Relaxed surfaces of Y2Zn17 (R-3m)

Miller indices refer to the conventional cell with roughly a = 8.9 Å, c = 13.0 Å. A slab's termination, or an adsorbate's site, needn't be the most stable one. Unless it was free, the lattice is the bulk crystal's, which may come from another functional.

A (0001) slab (6 Y and 51 Zn atoms), relaxed in r2SCAN with the first 19 atoms held:
57
Lattice="8.8488 0 0 -4.4244 7.6633 0 0 0 27.0206" pbc="T T F"
Zn 0 5.109 11.978
Zn 2.159 1.247 12.68
Zn 6.69 1.247 12.68
Zn 4.424 5.17 12.68
Zn 4.424 0 12.852
Zn -2.212 3.832 12.852
Zn 2.212 3.832 12.852
Zn 0 2.493 13.023
Zn -2.265 6.417 13.023
Zn 2.265 6.417 13.023
Zn 4.424 2.554 13.725
Y 0 0 14.989
Zn 3.117 0.291 15.016
Zn 5.731 0.291 15.016
Zn 1.81 2.554 15.016
Zn 7.038 2.554 15.016
Zn 3.117 4.818 15.016
Zn 5.731 4.818 15.016
Y 0 5.109 15.043
Zn 0 0 7.885
Zn 0 5.109 8.127
Zn 4.424 0.052 8.45
Zn 0 2.53 8.363
Zn 2.257 3.806 8.45
Zn 6.592 3.806 8.45
Zn -2.233 6.398 8.363
Zn 2.233 6.398 8.363
Zn 2.189 1.264 8.642
Zn 6.66 1.264 8.642
Zn 4.424 5.136 8.642
Y 4.424 2.554 10.58
Zn -1.291 2.82 10.683
Zn 1.291 2.82 10.683
Zn -2.628 5.135 10.683
Zn 2.628 5.135 10.683
Zn -1.337 7.371 10.683
Zn 1.337 7.371 10.683
Y 0 0 10.885
Zn 4.424 2.554 16.291
Zn 0 2.621 16.998
Zn -2.155 6.353 16.998
Zn 2.155 6.353 16.998
Zn 2.188 1.263 17.207
Zn 6.661 1.263 17.207
Zn 4.424 5.137 17.207
Zn -2.179 3.851 17.375
Zn 2.179 3.851 17.375
Zn 0 7.625 17.375
Zn 0 0 18.199
Y 0 5.109 19.174
Y 4.424 2.554 19.269
Zn -1.283 2.259 19.463
Zn 1.283 2.259 19.463
Zn -3.109 5.423 19.463
Zn 3.109 5.423 19.463
Zn -1.826 7.645 19.463
Zn 1.826 7.645 19.463

A (0001) slab (6 Y and 51 Zn atoms), relaxed in r2SCAN with the first 23 atoms held:
57
Lattice="8.8488 0 0 -4.4244 7.6633 0 0 0 27.5825" pbc="T T F"
Zn 4.424 2.554 11.276
Zn 0 2.616 11.978
Zn -2.159 6.355 11.978
Zn 2.159 6.355 11.978
Zn 2.212 1.277 12.15
Zn 6.637 1.277 12.15
Zn 4.424 5.109 12.15
Zn -2.159 3.862 12.321
Zn 2.159 3.862 12.321
Zn 0 7.602 12.321
Zn 0 0 13.023
Zn 2.614 0 14.314
Zn 6.235 0 14.314
Zn -1.307 2.264 14.314
Zn 1.307 2.264 14.314
Y 4.424 2.554 14.341
Y 0 5.109 14.287
Zn -3.117 5.399 14.314
Zn 3.117 5.399 14.314
Zn 0 0 15.604
Zn 4.424 0.061 16.306
Zn 2.265 3.801 16.306
Zn 6.584 3.801 16.306
Zn 4.424 2.554 7.37
Zn 2.183 1.26 7.73
Zn 6.666 1.26 7.73
Zn -2.184 3.848 7.718
Zn 2.184 3.848 7.718
Zn 4.424 5.143 7.73
Zn 0 7.631 7.718
Zn 0 2.562 7.998
Zn -2.205 6.382 7.998
Zn 2.205 6.382 7.998
Y 0 0 9.945
Zn 3.134 0.281 9.997
Zn 5.715 0.281 9.997
Zn 1.81 2.573 9.997
Zn 7.039 2.573 9.997
Zn 3.101 4.809 9.997
Zn 5.748 4.809 9.997
Y 0 5.109 9.979
Zn 0 2.554 16.516
Zn -2.212 6.386 16.516
Zn 2.212 6.386 16.516
Zn 2.252 1.3 16.717
Zn 6.597 1.3 16.717
Zn 4.424 5.063 16.717
Zn 0 5.109 17.155
Y 4.424 2.554 18.469
Y 0 0 18.579
Zn -1.315 2.862 18.796
Zn 1.315 2.862 18.796
Zn -2.604 5.094 18.796
Zn 2.604 5.094 18.796
Zn -1.289 7.371 18.796
Zn 1.289 7.371 18.796
Zn 0 5.109 19.601

A (10-11) slab (8 Y and 68 Zn atoms), relaxed in r2SCAN:
76
Lattice="6.6957 0 0 1.6972 13.2835 0 0 0 28.4992" pbc="T T F"
Zn 1.171 6.923 7.913
Zn 2.196 4.832 8.591
Zn 5.963 8.258 8.595
Zn 3.098 11.616 8.629
Zn 5.189 1.575 8.652
Zn 3.491 7.219 8.822
Zn 1.767 9.223 8.774
Zn 2.622 0.552 8.872
Zn 0.867 2.481 8.915
Y 5.636 4.942 8.903
Y 6.428 11.569 8.904
Zn 3.366 2.958 9.784
Zn 4.239 9.638 9.793
Zn 0.091 0.077 10.108
Zn 7.533 6.637 10.53
Zn 4.227 0.754 10.932
Zn 3.408 5.471 10.924
Zn 5.031 7.421 10.928
Zn 6.723 9.329 10.941
Zn 2.131 10.734 10.886
Zn 5.835 2.729 10.986
Zn 1.306 4.06 10.967
Zn 4.293 12.094 10.99
Zn 1.711 1.485 11.528
Zn 2.562 8.172 11.546
Zn 5.867 5.183 12.049
Zn 6.743 11.813 12.035
Zn 5.817 0.964 12.893
Zn 1.704 5.635 12.939
Zn 6.644 7.622 12.939
Zn 2.547 12.276 12.894
Y 3.679 3.227 13.149
Y 4.516 9.878 13.181
Zn 7.073 3.344 13.279
Zn 4.2 6.61 13.263
Zn 7.943 9.973 13.255
Zn 5.058 13.236 13.266
Zn 1.274 1.121 14.222
Zn 2.12 7.762 14.278
Zn 5.89 2.273 15.237
Zn 3.017 5.539 15.22
Zn 6.73 8.93 15.233
Zn 3.845 12.194 15.245
Y 7.272 12.288 15.318
Y 6.412 5.656 15.35
Zn 3.446 1.261 15.56
Zn 1.69 3.248 15.56
Zn 4.273 7.919 15.606
Zn 2.545 9.89 15.605
Zn 4.223 3.7 16.45
Zn 5.044 10.354 16.464
Zn 0.832 0.711 16.953
Zn 1.683 7.398 16.971
Zn 2.089 4.823 17.532
Zn 4.255 6.154 17.513
Zn 7.494 10.072 17.509
Zn 5.059 1.462 17.571
Zn 6.682 3.412 17.575
Zn 5.863 8.129 17.567
Zn 2.961 11.432 17.613
Zn 5.065 12.837 17.558
Zn 2.558 2.246 17.969
Zn 3.304 8.806 18.391
Zn 6.724 5.925 18.715
Zn 7.549 12.529 18.706
Y 4.454 3.941 19.596
Zn 2.528 6.402 19.584
Zn 7.468 8.331 19.627
Y 5.359 10.597 19.595
Zn 6.599 1.664 19.677
Zn 3.324 12.944 19.725
Zn 4.901 7.308 19.847
Zn 4.127 0.625 19.904
Zn 1.199 4.051 19.908
Zn 1.994 10.551 19.87
Zn 2.224 1.96 20.586

A (11-20) slab (6 Y and 51 Zn atoms), relaxed in r2SCAN with the first 19 atoms held:
57
Lattice="6.6957 0 0 1.6972 9.907 0 0 0 27.2662" pbc="T T F"
Zn 2.576 3.49 12.074
Zn 5.817 6.417 12.074
Zn 0 0 12.578
Zn 2.508 0.937 12.926
Zn 5.885 8.97 12.926
Zn 0.424 2.477 12.98
Zn 5.037 4.017 13.033
Zn 3.356 5.89 13.033
Zn 1.273 7.43 12.98
Zn 0.849 4.954 13.381
Zn 4.968 1.463 13.885
Zn 3.425 8.444 13.885
Zn 3.348 0 15.192
Zn 0.834 0.985 15.192
Y 2.815 3.323 15.192
Zn 6.21 3.473 15.192
Zn 2.183 6.434 15.192
Y 5.578 6.584 15.192
Zn 7.559 8.922 15.192
Zn 4.753 1.609 7.948
Zn 3.64 8.298 7.948
Zn 0.849 4.954 8.402
Zn 7.063 2.484 8.517
Zn 5.15 4.086 8.47
Zn 3.243 5.821 8.47
Zn 1.33 7.423 8.517
Zn 2.407 0.816 8.557
Zn 5.986 9.091 8.557
Zn 0 0 8.856
Zn 2.749 3.321 9.033
Zn 5.644 6.586 9.033
Zn 1.323 1.505 10.738
Zn 4.196 4.954 10.709
Zn 7.07 8.402 10.738
Zn 6.707 3.962 10.846
Zn 1.686 5.945 10.846
Y 4.712 1.625 10.88
Y 3.681 8.282 10.88
Zn 4.963 1.45 16.477
Zn 3.43 8.457 16.477
Zn 0.849 4.954 17.038
Zn 0.457 2.475 17.334
Zn 7.936 7.432 17.334
Zn 4.981 3.99 17.359
Zn 3.412 5.917 17.359
Zn 2.51 0.957 17.541
Zn 5.883 8.95 17.541
Zn 0 0 17.803
Zn 2.497 3.526 18.574
Zn 5.896 6.381 18.574
Y 4.742 1.597 19.472
Zn 6.664 3.944 19.545
Zn 1.729 5.963 19.545
Y 3.651 8.31 19.472
Zn 1.175 1.539 19.712
Zn 4.196 4.954 19.737
Zn 7.218 8.368 19.712

A (01-12) slab (6 Y and 51 Zn atoms), relaxed in r2SCAN with the first 19 atoms held:
57
Lattice="6.6957 0 0 0 8.8488 0 0 0 29.2238" pbc="T T F"
Zn 1.651 0 12.604
Zn 4.998 2.614 12.604
Zn 4.998 6.235 12.604
Zn 2.491 2.265 13.54
Zn 2.491 6.584 13.54
Zn 4.164 0 13.588
Zn 0.03 1.307 14.067
Zn 3.664 4.424 14.084
Zn 0.03 7.542 14.067
Y 0.269 4.424 14.234
Zn 4.574 2.212 15.08
Zn 4.574 6.637 15.08
Y 2.183 0 15.926
Zn 5.485 0 16.076
Zn 2.423 3.117 16.094
Zn 2.423 5.731 16.094
Zn 6.658 2.159 16.62
Zn 4.984 4.424 16.572
Zn 6.658 6.69 16.62
Zn 5.861 1.351 7.718
Zn 5.861 7.497 7.718
Zn 2.772 4.424 7.942
Zn 3.236 2.171 8.636
Zn 5.193 4.424 8.564
Zn 3.236 6.677 8.636
Zn 0.793 3.09 8.747
Zn 0.793 5.759 8.747
Zn 4.251 0 9.145
Y 1.163 0 9.39
Zn 5.411 2.235 10.1
Zn 5.411 6.614 10.1
Y 3.019 4.424 11.062
Zn 6.38 4.424 11.058
Zn 3.286 1.327 11.196
Zn 3.286 7.522 11.196
Zn 5.815 0 11.601
Zn 0.821 2.266 11.61
Zn 0.821 6.583 11.61
Zn 0.808 4.424 17.521
Zn 4.122 1.785 17.621
Zn 4.122 7.064 17.621
Zn 1.66 2.204 18.532
Zn 1.66 6.645 18.532
Zn 3.336 4.424 18.562
Zn 5.834 3.131 18.946
Zn 5.834 5.718 18.946
Zn 2.753 0 19.004
Y 6.152 0 19.14
Zn 3.693 2.348 20.288
Zn 3.693 6.5 20.288
Y 1.304 4.424 20.786
Zn 1.587 1.282 21.098
Zn 4.91 4.424 21.144
Zn 1.587 7.567 21.098
Zn 4.077 0 21.291
Zn 5.967 2.09 21.423
Zn 5.967 6.758 21.423

A (01-11) slab (10 Y and 85 Zn atoms), relaxed in r2SCAN with the first 26 atoms held:
95
Lattice="8.8488 0 0 -4.4244 15.0771 0 0 0 26.1593" pbc="T T F"
Zn -1.307 6.009 11.2
Zn 1.307 6.009 11.2
Zn 0 12.293 11.606
Zn 4.424 12.929 11.91
Zn 0 8.02 12.05
Zn 4.424 3.111 12.19
Zn 0 3.746 12.494
Zn -1.307 10.031 12.899
Zn 1.307 10.031 12.899
Zn 2.265 2.182 13.089
Zn 6.584 2.182 13.089
Zn 2.614 4.858 13.15
Zn 6.235 4.858 13.15
Y 4.424 9.86 13.136
Zn -2.212 12.396 13.15
Zn 2.212 12.396 13.15
Zn 2.265 7.534 13.211
Zn 6.584 7.534 13.211
Y 0 14.933 13.163
Zn -3.117 14.762 13.4
Zn 3.117 14.762 13.4
Zn 0 5.969 13.806
Zn 4.424 6.605 14.11
Zn 0 1.696 14.25
Zn 0 11.864 14.39
Zn 4.424 12.5 14.694
Zn 0.001 0.737 8.024
Zn 4.425 5.65 8.067
Zn 4.424 1.244 8.317
Zn 3.009 7.645 8.504
Zn 5.842 7.644 8.505
Zn 2.071 2.338 8.612
Zn 6.779 2.338 8.612
Zn -2.093 9.948 8.607
Zn 2.097 9.949 8.605
Zn -2.217 14.817 8.568
Zn 2.218 14.817 8.568
Zn 2.124 5.164 8.795
Zn 6.725 5.164 8.794
Y 0.003 7.426 8.831
Zn 0.001 3.875 8.924
Zn -1.335 12.312 8.934
Zn 1.338 12.313 8.931
Y 4.425 12.561 8.881
Zn 4.425 3.527 9.4
Zn 4.426 9.458 9.791
Zn 0.001 14.275 9.88
Zn 0.002 10.118 10.22
Zn 3.101 1.231 10.79
Zn 5.749 1.231 10.789
Zn 2.106 3.614 10.877
Zn 6.743 3.615 10.877
Zn -2.265 8.545 10.89
Zn 2.268 8.546 10.891
Zn 2.636 11.149 10.917
Zn -2.635 11.15 10.917
Y 0 1.131 10.997
Zn -2.294 13.876 10.984
Zn 2.293 13.875 10.985
Y 4.424 6.215 11.065
Zn 1.29 3.729 15.103
Zn 7.558 3.73 15.103
Y 4.424 3.5 15.297
Y -0.001 8.565 15.319
Zn -2.129 10.914 15.315
Zn 2.13 10.915 15.315
Zn 2.251 1.171 15.404
Zn 6.595 1.17 15.401
Zn 2.153 6.088 15.43
Zn 6.695 6.089 15.43
Zn -1.776 13.644 15.388
Zn 1.774 13.645 15.389
Zn 3.097 8.487 15.502
Zn 5.752 8.488 15.5
Zn 4.424 14.687 16.112
Zn 4.424 10.503 16.435
Zn 4.423 0.283 16.528
Zn 4.423 6.057 17.024
Zn 0 5.659 17.201
Y 0 12.228 17.425
Zn -3.087 12.479 17.357
Zn 3.088 12.481 17.355
Y -0.001 2.341 17.479
Zn 2.282 4.532 17.52
Zn 6.568 4.533 17.518
Zn 3.059 2.153 17.746
Zn 5.788 2.154 17.746
Zn -2.043 7.324 17.671
Zn 2.044 7.323 17.673
Zn -2.2 9.936 17.704
Zn 2.2 9.936 17.704
Zn -2.319 14.873 17.692
Zn 2.318 14.874 17.691
Zn 4.425 8.405 17.965
Zn 0 8.966 18.276

A (12-32) slab (8 Y and 68 Zn atoms), relaxed in r2SCAN with the first 30 atoms held:
76
Lattice="10.0514 0 0 1.1306 11.0388 0 0 0 25.6813" pbc="T T F"
Zn 6.156 9.588 10.877
Zn 3.643 9.266 11.117
Zn 8.669 9.266 11.117
Zn 1.131 8.943 11.358
Y 3.751 1.323 11.569
Zn 9.497 6.855 11.586
Zn 7.307 5.279 11.659
Zn 4.81 4.293 11.94
Zn 9.835 4.378 11.876
Zn 5.045 7.1 11.914
Zn 8.901 0.118 12.139
Zn 0.565 1.973 12.44
Zn 2.281 3.828 12.741
Zn 7.503 10.691 12.94
Zn 7.268 7.884 12.966
Zn 2.477 10.606 13.004
Zn 5.006 9.705 13.221
Y 7.431 2.622 13.311
Zn 2.815 8.129 13.294
Zn 1.131 6.041 13.522
Zn 3.643 5.719 13.763
Zn 8.669 5.719 13.763
Zn 6.156 5.397 14.003
Zn 4.472 3.309 14.231
Y 9.907 8.816 14.214
Zn 2.281 1.732 14.304
Zn 4.81 0.832 14.521
Zn 9.835 0.747 14.585
Zn 10.071 3.553 14.559
Zn 5.006 7.61 14.784
Zn 6.447 6.457 7.69
Zn 6.101 3.92 7.847
Zn 3.828 5.744 7.895
Zn 1.327 6.549 7.924
Zn 1.71 4.114 7.988
Zn 7.56 1.762 8.239
Y 7.384 9.698 8.176
Zn 10.1 2.063 8.257
Zn 2.552 1.715 8.511
Zn 5.082 1.45 8.572
Zn 4.761 8.015 8.868
Zn 4.541 10.483 8.926
Y 8.812 4.881 8.961
Zn 2.21 8.879 8.96
Zn 9.789 7.991 9.117
Zn 10.07 10.645 9.169
Zn 3.888 3.639 9.435
Zn 5.451 5.617 9.903
Zn 7.319 7.362 10.045
Zn 1.103 0.343 10.23
Zn 1.408 3.2 10.346
Zn 6.373 3.095 10.379
Zn 8.876 2.196 10.538
Zn 6.72 0.624 10.59
Y 2.42 6.184 10.704
Zn 6.806 9.407 15.044
Zn 7.339 0.296 15.467
Zn 2.393 7.14 15.508
Zn 2.307 4.208 15.624
Zn 7.335 7.001 15.866
Y 3.521 10.135 15.924
Zn 7.764 4.536 16.014
Zn 6.11 2.506 16.28
Zn 9.768 6.495 16.283
Zn 8.631 2.238 16.436
Zn 3.651 2.108 16.608
Zn 1.097 1.836 16.684
Y 4.85 5.3 16.759
Zn 10.612 10.815 16.891
Zn 5.161 0 17.048
Zn 8.53 9.096 16.954
Zn 10.142 4.16 17.134
Zn 1.096 8.478 17.236
Zn 5.804 8.498 17.32
Zn 1.866 5.856 17.653
Zn 3.498 7.743 17.871
